Relaxed structures: YCuOSe

Hydrostatic pressure was applied to YCuOSe. The atoms and the lattice relaxed at each pressure.

YCuOSe (P4/nmm), relaxed in LDA (VASP):
{"group": "P4/nmm", "origin": 2, "cell": {"a": 3.808, "c": 8.492}, "sites": [["Cu", "2a", 0.25, 0.75, 0], ["O", "2b", 0.25, 0.75, 0.5], ["Se", "2c", 0.25, 0.25, 0.183], ["Y", "2c", 0.25, 0.25, 0.631]]}

YCuOSe (P4/nmm), relaxed in N12 (VASP):
{"group": "P4/nmm", "origin": 2, "cell": {"a": 3.834, "c": 8.595}, "sites": [["Cu", "2a", 0.25, 0.75, 0], ["O", "2b", 0.25, 0.75, 0.5], ["Se", "2c", 0.25, 0.25, 0.1838], ["Y", "2c", 0.25, 0.25, 0.6287]]}

YCuOSe (P4/nmm), at 2.5 GPa, relaxed in r2SCAN (our DFT code):
{"group": "P4/nmm", "origin": 2, "cell": {"a": 3.847, "c": 8.619}, "sites": [["Cu", "2a", 0.25, 0.75, 0], ["O", "2b", 0.25, 0.75, 0.5], ["Se", "2c", 0.25, 0.25, 0.1825], ["Y", "2c", 0.25, 0.25, 0.6297]]}

YCuOSe (P4/nmm), at 2.5 GPa, relaxed in PBEsol (our DFT code):
{"group": "P4/nmm", "origin": 2, "cell": {"a": 3.819, "c": 8.457}, "sites": [["Cu", "2a", 0.25, 0.75, 0], ["O", "2b", 0.25, 0.75, 0.5], ["Se", "2c", 0.25, 0.25, 0.184], ["Y", "2c", 0.25, 0.25, 0.632]]}

YCuOSe (P4/nmm), at 2.5 GPa, relaxed in N12 (VASP):
{"group": "P4/nmm", "origin": 2, "cell": {"a": 3.811, "c": 8.458}, "sites": [["Cu", "2a", 0.25, 0.75, 0], ["O", "2b", 0.25, 0.75, 0.5], ["Se", "2c", 0.25, 0.25, 0.1849], ["Y", "2c", 0.25, 0.25, 0.6311]]}

YCuOSe (P4/nmm), at 2.5 GPa, relaxed in r2SCAN+rVV10 (our DFT code):
{"group": "P4/nmm", "origin": 2, "cell": {"a": 3.835, "c": 8.553}, "sites": [["Cu", "2a", 0.25, 0.75, 0], ["O", "2b", 0.25, 0.75, 0.5], ["Se", "2c", 0.25, 0.25, 0.1832], ["Y", "2c", 0.25, 0.25, 0.6309]]}

YCuOSe (P4/nmm), at 2.5 GPa, relaxed in HSE06 (VASP):
{"group": "P4/nmm", "origin": 2, "cell": {"a": 3.848, "c": 8.648}, "sites": [["Cu", "2a", 0.25, 0.75, 0], ["O", "2b", 0.25, 0.75, 0.5], ["Se", "2c", 0.25, 0.25, 0.1843], ["Y", "2c", 0.25, 0.25, 0.6278]]}

YCuOSe (P4/nmm), at 2.5 GPa, relaxed in LDA (CP2K):
{"group": "P4/nmm", "origin": 2, "cell": {"a": 3.783, "c": 8.401}, "sites": [["Cu", "2a", 0.25, 0.75, 0], ["O", "2b", 0.25, 0.75, 0.5], ["Se", "2c", 0.25, 0.25, 0.186], ["Y", "2c", 0.25, 0.25, 0.6327]]}

YCuOSe (P4/nmm), at 5 GPa, relaxed in r2SCAN (our DFT code):
{"group": "P4/nmm", "origin": 2, "cell": {"a": 3.825, "c": 8.51}, "sites": [["Cu", "2a", 0.25, 0.75, 0], ["O", "2b", 0.25, 0.75, 0.5], ["Se", "2c", 0.25, 0.25, 0.1835], ["Y", "2c", 0.25, 0.25, 0.6316]]}

YCuOSe (P4/nmm), at 5 GPa, relaxed in PBEsol (our DFT code):
{"group": "P4/nmm", "origin": 2, "cell": {"a": 3.8, "c": 8.347}, "sites": [["Cu", "2a", 0.25, 0.75, 0], ["O", "2b", 0.25, 0.75, 0.5], ["Se", "2c", 0.25, 0.25, 0.1851], ["Y", "2c", 0.25, 0.25, 0.6339]]}

YCuOSe (P4/nmm), at 5 GPa, relaxed in N12 (VASP):
{"group": "P4/nmm", "origin": 2, "cell": {"a": 3.792, "c": 8.336}, "sites": [["Cu", "2a", 0.25, 0.75, 0], ["O", "2b", 0.25, 0.75, 0.5], ["Se", "2c", 0.25, 0.25, 0.186], ["Y", "2c", 0.25, 0.25, 0.6332]]}

YCuOSe (P4/nmm), at 5 GPa, relaxed in r2SCAN+rVV10 (our DFT code):
{"group": "P4/nmm", "origin": 2, "cell": {"a": 3.815, "c": 8.448}, "sites": [["Cu", "2a", 0.25, 0.75, 0], ["O", "2b", 0.25, 0.75, 0.5], ["Se", "2c", 0.25, 0.25, 0.1841], ["Y", "2c", 0.25, 0.25, 0.6326]]}

YCuOSe (P4/nmm), at 5 GPa, relaxed in LDA (CP2K):
{"group": "P4/nmm", "origin": 2, "cell": {"a": 3.765, "c": 8.3}, "sites": [["Cu", "2a", 0.25, 0.75, 0], ["O", "2b", 0.25, 0.75, 0.5], ["Se", "2c", 0.25, 0.25, 0.187], ["Y", "2c", 0.25, 0.25, 0.6345]]}

YCuOSe (P4/nmm), at 7.5 GPa, relaxed in r2SCAN (our DFT code):
{"group": "P4/nmm", "origin": 2, "cell": {"a": 3.806, "c": 8.411}, "sites": [["Cu", "2a", 0.25, 0.75, 0], ["O", "2b", 0.25, 0.75, 0.5], ["Se", "2c", 0.25, 0.25, 0.1844], ["Y", "2c", 0.25, 0.25, 0.6332]]}

YCuOSe (P4/nmm), at 7.5 GPa, relaxed in PBEsol (our DFT code):
{"group": "P4/nmm", "origin": 2, "cell": {"a": 3.782, "c": 8.248}, "sites": [["Cu", "2a", 0.25, 0.75, 0], ["O", "2b", 0.25, 0.75, 0.5], ["Se", "2c", 0.25, 0.25, 0.1862], ["Y", "2c", 0.25, 0.25, 0.6356]]}

YCuOSe (P4/nmm), at 7.5 GPa, relaxed in N12 (VASP):
{"group": "P4/nmm", "origin": 2, "cell": {"a": 3.774, "c": 8.224}, "sites": [["Cu", "2a", 0.25, 0.75, 0], ["O", "2b", 0.25, 0.75, 0.5], ["Se", "2c", 0.25, 0.25, 0.187], ["Y", "2c", 0.25, 0.25, 0.6353]]}

YCuOSe (P4/nmm), at 7.5 GPa, relaxed in r2SCAN+rVV10 (our DFT code):
{"group": "P4/nmm", "origin": 2, "cell": {"a": 3.797, "c": 8.351}, "sites": [["Cu", "2a", 0.25, 0.75, 0], ["O", "2b", 0.25, 0.75, 0.5], ["Se", "2c", 0.25, 0.25, 0.185], ["Y", "2c", 0.25, 0.25, 0.6343]]}

YCuOSe (P4/nmm), at 7.5 GPa, relaxed in HSE06 (VASP):
{"group": "P4/nmm", "origin": 2, "cell": {"a": 3.805, "c": 8.433}, "sites": [["Cu", "2a", 0.25, 0.75, 0], ["O", "2b", 0.25, 0.75, 0.5], ["Se", "2c", 0.25, 0.25, 0.186], ["Y", "2c", 0.25, 0.25, 0.6314]]}

YCuOSe (P4/nmm), at 7.5 GPa, relaxed in LDA (CP2K):
{"group": "P4/nmm", "origin": 2, "cell": {"a": 3.748, "c": 8.209}, "sites": [["Cu", "2a", 0.25, 0.75, 0], ["O", "2b", 0.25, 0.75, 0.5], ["Se", "2c", 0.25, 0.25, 0.1878], ["Y", "2c", 0.25, 0.25, 0.6361]]}

YCuOSe (P4/nmm), at 10 GPa, relaxed in r2SCAN (our DFT code):
{"group": "P4/nmm", "origin": 2, "cell": {"a": 3.789, "c": 8.32}, "sites": [["Cu", "2a", 0.25, 0.75, 0], ["O", "2b", 0.25, 0.75, 0.5], ["Se", "2c", 0.25, 0.25, 0.1851], ["Y", "2c", 0.25, 0.25, 0.6348]]}

YCuOSe (P4/nmm), at 10 GPa, relaxed in PBEsol (our DFT code):
{"group": "P4/nmm", "origin": 2, "cell": {"a": 3.766, "c": 8.155}, "sites": [["Cu", "2a", 0.25, 0.75, 0], ["O", "2b", 0.25, 0.75, 0.5], ["Se", "2c", 0.25, 0.25, 0.1871], ["Y", "2c", 0.25, 0.25, 0.6372]]}

YCuOSe (P4/nmm), at 10 GPa, relaxed in LDA (VASP):
{"group": "P4/nmm", "origin": 2, "cell": {"a": 3.739, "c": 8.096}, "sites": [["Cu", "2a", 0.25, 0.75, 0], ["O", "2b", 0.25, 0.75, 0.5], ["Se", "2c", 0.25, 0.25, 0.1872], ["Y", "2c", 0.25, 0.25, 0.638]]}

YCuOSe (P4/nmm), at 10 GPa, relaxed in N12 (VASP):
{"group": "P4/nmm", "origin": 2, "cell": {"a": 3.758, "c": 8.125}, "sites": [["Cu", "2a", 0.25, 0.75, 0], ["O", "2b", 0.25, 0.75, 0.5], ["Se", "2c", 0.25, 0.25, 0.1879], ["Y", "2c", 0.25, 0.25, 0.6371]]}

YCuOSe (P4/nmm), at 10 GPa, relaxed in r2SCAN+rVV10 (our DFT code):
{"group": "P4/nmm", "origin": 2, "cell": {"a": 3.78, "c": 8.263}, "sites": [["Cu", "2a", 0.25, 0.75, 0], ["O", "2b", 0.25, 0.75, 0.5], ["Se", "2c", 0.25, 0.25, 0.1857], ["Y", "2c", 0.25, 0.25, 0.6358]]}

YCuOSe (P4/nmm), at 10 GPa, relaxed in HSE06 (VASP):
{"group": "P4/nmm", "origin": 2, "cell": {"a": 3.787, "c": 8.339}, "sites": [["Cu", "2a", 0.25, 0.75, 0], ["O", "2b", 0.25, 0.75, 0.5], ["Se", "2c", 0.25, 0.25, 0.1868], ["Y", "2c", 0.25, 0.25, 0.633]]}
